Relaxed structures from a DFT study of SiCH2CHCH2 adsorbed on Co/Si-terminated CoSi2(110)

They can include metastable forms and reference structures, such as a clean host or a free molecule. Learned potentials proposed many of the starting structures, and made any amorphous part.

A slab (C3Co30H5Si61), relaxed in rev-vdW-DF2 with the first 54 atoms held:
99
Lattice="11.3475 0 0 -3.7825 10.6985 0 0 0 25" pbc="T T F"
Co 0 0 6
Si 6.935 0.446 6
Si 9.456 1.337 6
Co 5.043 1.783 6
Si 0.63 2.229 6
Si 3.152 3.12 6
Co -1.261 3.566 6
Si 5.674 4.012 6
Si 8.195 4.904 6
Co 3.783 5.349 6
Si -0.63 5.795 6
Si 1.891 6.687 6
Co -2.522 7.132 6
Si 4.413 7.578 6
Si 6.935 8.47 6
Co 2.522 8.915 6
Si -1.891 9.361 6
Si 0.63 10.253 6
Si 1.261 0.446 7.891
Co 8.195 0.892 7.891
Si 3.783 1.337 7.891
Si 6.304 2.229 7.891
Co 1.891 2.675 7.891
Si 8.826 3.12 7.891
Si 0 4.012 7.891
Co 6.935 4.458 7.891
Si 2.522 4.904 7.891
Si 5.043 5.795 7.891
Co 0.63 6.241 7.891
Si 7.565 6.687 7.891
Si -1.261 7.578 7.891
Co 5.674 8.024 7.891
Si 1.261 8.47 7.891
Si 3.782 9.361 7.891
Co -0.63 9.807 7.891
Si 6.304 10.253 7.891
Co 0 0 9.783
Si 6.935 0.446 9.783
Si 9.456 1.337 9.783
Co 5.043 1.783 9.783
Si 0.63 2.229 9.783
Si 3.152 3.12 9.783
Co -1.261 3.566 9.783
Si 5.674 4.012 9.783
Si 8.195 4.904 9.783
Co 3.783 5.349 9.783
Si -0.63 5.795 9.783
Si 1.891 6.687 9.783
Co -2.522 7.132 9.783
Si 4.413 7.578 9.783
Si 6.935 8.47 9.783
Co 2.522 8.915 9.783
Si -1.891 9.361 9.783
Si 0.63 10.253 9.783
Si 1.17 8.5 11.533
Co 1.884 2.719 11.607
Si 8.788 3.018 11.605
Co 7.014 4.437 11.623
Si -1.25 7.652 11.563
Co -0.667 9.886 11.588
Si 1.215 0.484 11.659
Co 8.175 0.791 11.652
Si 3.78 1.395 11.671
Si 6.304 2.199 11.71
Si 5.103 5.707 11.672
Si 7.645 6.645 11.721
Si 3.739 9.252 11.721
Si 6.292 10.198 11.675
Si -0.009 4.032 11.762
Si 2.491 4.936 11.761
Co 5.686 7.945 11.768
Co 0.568 6.347 12.367
Si 6.795 0.26 13.549
Si 0.78 2.151 13.547
Co 10.02 2.991 13.453
Co 3.994 5.002 13.538
Co -2.115 7.076 13.518
Si 4.27 7.371 13.477
Si 7.137 8.42 13.514
Co 2.205 8.616 13.465
Si -1.897 9.451 13.52
Si 0.53 10.317 13.547
Co 11.254 0.04 13.571
Co 5.012 1.856 13.585
Si 2.996 2.975 13.648
Si 8.318 4.736 13.57
Si 6.047 3.957 13.685
Si 9.092 0.914 13.822
Si -0.669 5.173 13.967
Si 2.176 6.254 14.07
Si -0.004 7.958 14.336
H 0.68 3.98 15.681
C 0.227 4.983 15.665
C 1.28 6.084 15.817
C 0.571 7.419 16.077
H 1.262 8.193 16.444
H -0.516 5.021 16.483
H 2.023 5.837 16.594
H -0.259 7.313 16.796

A slab (C3Co30H5Si61), relaxed in rev-vdW-DF2 with the first 54 atoms held:
99
Lattice="11.3475 0 0 -3.7825 10.6985 0 0 0 25" pbc="T T F"
Co 0 0 6
Si 6.935 0.446 6
Si 9.456 1.337 6
Co 5.043 1.783 6
Si 0.63 2.229 6
Si 3.152 3.12 6
Co -1.261 3.566 6
Si 5.674 4.012 6
Si 8.195 4.904 6
Co 3.783 5.349 6
Si -0.63 5.795 6
Si 1.891 6.687 6
Co -2.522 7.132 6
Si 4.413 7.578 6
Si 6.935 8.47 6
Co 2.522 8.915 6
Si -1.891 9.361 6
Si 0.63 10.253 6
Si 1.261 0.446 7.891
Co 8.195 0.892 7.891
Si 3.783 1.337 7.891
Si 6.304 2.229 7.891
Co 1.891 2.675 7.891
Si 8.826 3.12 7.891
Si 0 4.012 7.891
Co 6.935 4.458 7.891
Si 2.522 4.904 7.891
Si 5.043 5.795 7.891
Co 0.63 6.241 7.891
Si 7.565 6.687 7.891
Si -1.261 7.578 7.891
Co 5.674 8.024 7.891
Si 1.261 8.47 7.891
Si 3.782 9.361 7.891
Co -0.63 9.807 7.891
Si 6.304 10.253 7.891
Co 0 0 9.783
Si 6.935 0.446 9.783
Si 9.456 1.337 9.783
Co 5.043 1.783 9.783
Si 0.63 2.229 9.783
Si 3.152 3.12 9.783
Co -1.261 3.566 9.783
Si 5.674 4.012 9.783
Si 8.195 4.904 9.783
Co 3.783 5.349 9.783
Si -0.63 5.795 9.783
Si 1.891 6.687 9.783
Co -2.522 7.132 9.783
Si 4.413 7.578 9.783
Si 6.935 8.47 9.783
Co 2.522 8.915 9.783
Si -1.891 9.361 9.783
Si 0.63 10.253 9.783
Co 8.191 0.886 11.642
Co 6.946 4.433 11.602
Si 5.093 5.814 11.62
Co 5.677 8.049 11.619
Si 1.263 0.461 11.674
Si 3.795 1.298 11.695
Si 6.296 2.209 11.662
Co 1.942 2.72 11.732
Si 8.845 3.096 11.657
Si -0.008 4.012 11.681
Si 2.581 4.956 11.73
Si 7.57 6.684 11.712
Si 1.279 8.488 11.698
Si 3.763 9.374 11.661
Co -0.671 9.748 11.662
Si 6.31 10.277 11.658
Co 0.618 6.254 11.768
Si -1.345 7.537 11.777
Si 6.974 0.466 13.537
Si 9.43 1.313 13.541
Si 0.544 2.206 13.464
Si 3.328 3.252 13.486
Si 8.119 4.763 13.546
Si -0.757 5.742 13.508
Si 2.075 6.71 13.509
Si -1.96 9.326 13.523
Si 0.596 10.241 13.544
Co 7.557 10.694 13.54
Co 5.064 1.759 13.561
Co 10.058 3.544 13.559
Si 5.825 3.931 13.601
Co 4.088 5.48 13.622
Si 4.467 7.764 13.594
Si 6.809 8.527 13.575
Co 2.528 8.962 13.576
Co 8.563 7.014 13.896
Si 6.235 6.244 14.684
C -2.305 7.654 15.962
H -1.215 7.663 16.019
C 8.353 6.464 16.139
H 8.924 5.534 16.198
H -2.799 8.604 16.179
C 6.888 6.371 16.472
H 6.507 7.276 16.966
H 6.654 5.489 17.081

A slab (C3Co30H5Si61), relaxed in rev-vdW-DF2 with the first 54 atoms held:
99
Lattice="11.3475 0 0 -3.7825 10.6985 0 0 0 25" pbc="T T F"
Co 0 0 6
Si 6.935 0.446 6
Si 9.456 1.337 6
Co 5.043 1.783 6
Si 0.63 2.229 6
Si 3.152 3.12 6
Co -1.261 3.566 6
Si 5.674 4.012 6
Si 8.195 4.904 6
Co 3.783 5.349 6
Si -0.63 5.795 6
Si 1.891 6.687 6
Co -2.522 7.132 6
Si 4.413 7.578 6
Si 6.935 8.47 6
Co 2.522 8.915 6
Si -1.891 9.361 6
Si 0.63 10.253 6
Si 1.261 0.446 7.891
Co 8.195 0.892 7.891
Si 3.783 1.337 7.891
Si 6.304 2.229 7.891
Co 1.891 2.675 7.891
Si 8.826 3.12 7.891
Si 0 4.012 7.891
Co 6.935 4.458 7.891
Si 2.522 4.904 7.891
Si 5.043 5.795 7.891
Co 0.63 6.241 7.891
Si 7.565 6.687 7.891
Si -1.261 7.578 7.891
Co 5.674 8.024 7.891
Si 1.261 8.47 7.891
Si 3.782 9.361 7.891
Co -0.63 9.807 7.891
Si 6.304 10.253 7.891
Co 0 0 9.783
Si 6.935 0.446 9.783
Si 9.456 1.337 9.783
Co 5.043 1.783 9.783
Si 0.63 2.229 9.783
Si 3.152 3.12 9.783
Co -1.261 3.566 9.783
Si 5.674 4.012 9.783
Si 8.195 4.904 9.783
Co 3.783 5.349 9.783
Si -0.63 5.795 9.783
Si 1.891 6.687 9.783
Co -2.522 7.132 9.783
Si 4.413 7.578 9.783
Si 6.935 8.47 9.783
Co 2.522 8.915 9.783
Si -1.891 9.361 9.783
Si 0.63 10.253 9.783
Co 8.191 0.885 11.64
Co 6.946 4.436 11.616
Si 5.091 5.818 11.622
Co 5.667 8.055 11.604
Co -0.663 9.752 11.645
Si 1.268 0.453 11.683
Si 3.799 1.294 11.699
Si 6.295 2.203 11.663
Co 1.943 2.715 11.72
Si 8.839 3.094 11.652
Si -0.002 4.001 11.672
Si 2.584 4.945 11.732
Si 7.566 6.684 11.71
Si 1.28 8.492 11.703
Si 3.76 9.375 11.666
Si 6.316 10.282 11.661
Co 0.615 6.252 11.802
Si -1.348 7.557 11.771
Co 0.001 0 13.548
Si 6.992 0.467 13.549
Si 9.433 1.306 13.544
Si 0.557 2.221 13.475
Si 3.31 3.229 13.499
Co 10.053 3.539 13.543
Si -0.833 5.739 13.47
Si 2.111 6.714 13.495
Si 6.818 8.538 13.535
Co 5.064 1.735 13.566
Si 5.806 3.901 13.588
Si 8.103 4.749 13.588
Co 4.098 5.465 13.626
Si 4.497 7.76 13.61
Co 2.538 8.96 13.581
Si -1.914 9.359 13.556
Si 0.578 10.212 13.561
Co 8.542 7.03 13.891
Si 6.254 6.213 14.685
C -1.985 6.817 15.924
H -1.117 7.477 15.982
C 8.088 7.343 16.102
H -1.799 5.766 16.157
H 7.981 8.429 16.175
C 6.872 6.528 16.462
H 7.129 5.584 16.965
H 6.158 7.091 17.076

A slab (C3Co30H5Si61), relaxed in rev-vdW-DF2 with the first 54 atoms held:
99
Lattice="11.3475 0 0 -3.7825 10.6985 0 0 0 25" pbc="T T F"
Co 0 0 6
Si 6.935 0.446 6
Si 9.456 1.337 6
Co 5.043 1.783 6
Si 0.63 2.229 6
Si 3.152 3.12 6
Co -1.261 3.566 6
Si 5.674 4.012 6
Si 8.195 4.904 6
Co 3.783 5.349 6
Si -0.63 5.795 6
Si 1.891 6.687 6
Co -2.522 7.132 6
Si 4.413 7.578 6
Si 6.935 8.47 6
Co 2.522 8.915 6
Si -1.891 9.361 6
Si 0.63 10.253 6
Si 1.261 0.446 7.891
Co 8.195 0.892 7.891
Si 3.783 1.337 7.891
Si 6.304 2.229 7.891
Co 1.891 2.675 7.891
Si 8.826 3.12 7.891
Si 0 4.012 7.891
Co 6.935 4.458 7.891
Si 2.522 4.904 7.891
Si 5.043 5.795 7.891
Co 0.63 6.241 7.891
Si 7.565 6.687 7.891
Si -1.261 7.578 7.891
Co 5.674 8.024 7.891
Si 1.261 8.47 7.891
Si 3.782 9.361 7.891
Co -0.63 9.807 7.891
Si 6.304 10.253 7.891
Co 0 0 9.783
Si 6.935 0.446 9.783
Si 9.456 1.337 9.783
Co 5.043 1.783 9.783
Si 0.63 2.229 9.783
Si 3.152 3.12 9.783
Co -1.261 3.566 9.783
Si 5.674 4.012 9.783
Si 8.195 4.904 9.783
Co 3.783 5.349 9.783
Si -0.63 5.795 9.783
Si 1.891 6.687 9.783
Co -2.522 7.132 9.783
Si 4.413 7.578 9.783
Si 6.935 8.47 9.783
Co 2.522 8.915 9.783
Si -1.891 9.361 9.783
Si 0.63 10.253 9.783
Si 3.7 1.374 11.536
Si 1.287 0.526 11.552
Co 1.862 2.761 11.568
Si 7.541 6.569 11.6
Co 5.756 7.999 11.632
Si 6.266 2.118 11.714
Si 8.845 3.064 11.686
Si -0.033 4.034 11.658
Co 6.904 4.339 11.666
Si 2.522 4.958 11.666
Si 5.045 5.752 11.7
Co 0.596 6.296 11.677
Si 3.829 9.275 11.664
Si 6.395 10.203 11.711
Co 8.224 0.814 11.8
Si -1.304 7.641 11.783
Si 1.234 8.529 11.776
Co -0.676 9.932 12.368
Si -0.738 5.674 13.42
Si 6.749 0.33 13.464
Si 9.752 1.216 13.482
Co 4.727 1.508 13.473
Si 0.709 2.302 13.536
Si 3.071 3.153 13.523
Si 5.582 3.784 13.531
Si 1.938 6.633 13.493
Co 8.649 6.82 13.484
Co -3.355 10.66 13.51
Co 10.109 3.451 13.578
Si 8.136 4.611 13.62
Co 3.813 5.3 13.573
Si 4.591 7.484 13.563
Si 7.005 8.449 13.564
Co 2.705 8.75 13.555
Si -1.931 8.869 14.017
Si 0.888 9.906 14.129
Si 2.528 0.84 14.364
H -0.541 7.606 15.639
C -1.016 8.6 15.693
C 0.014 9.716 15.878
C 3.061 0.339 16.128
H 3.734 1.125 16.5
H -1.746 8.573 16.523
H 0.756 9.476 16.659
H 2.216 0.225 16.827
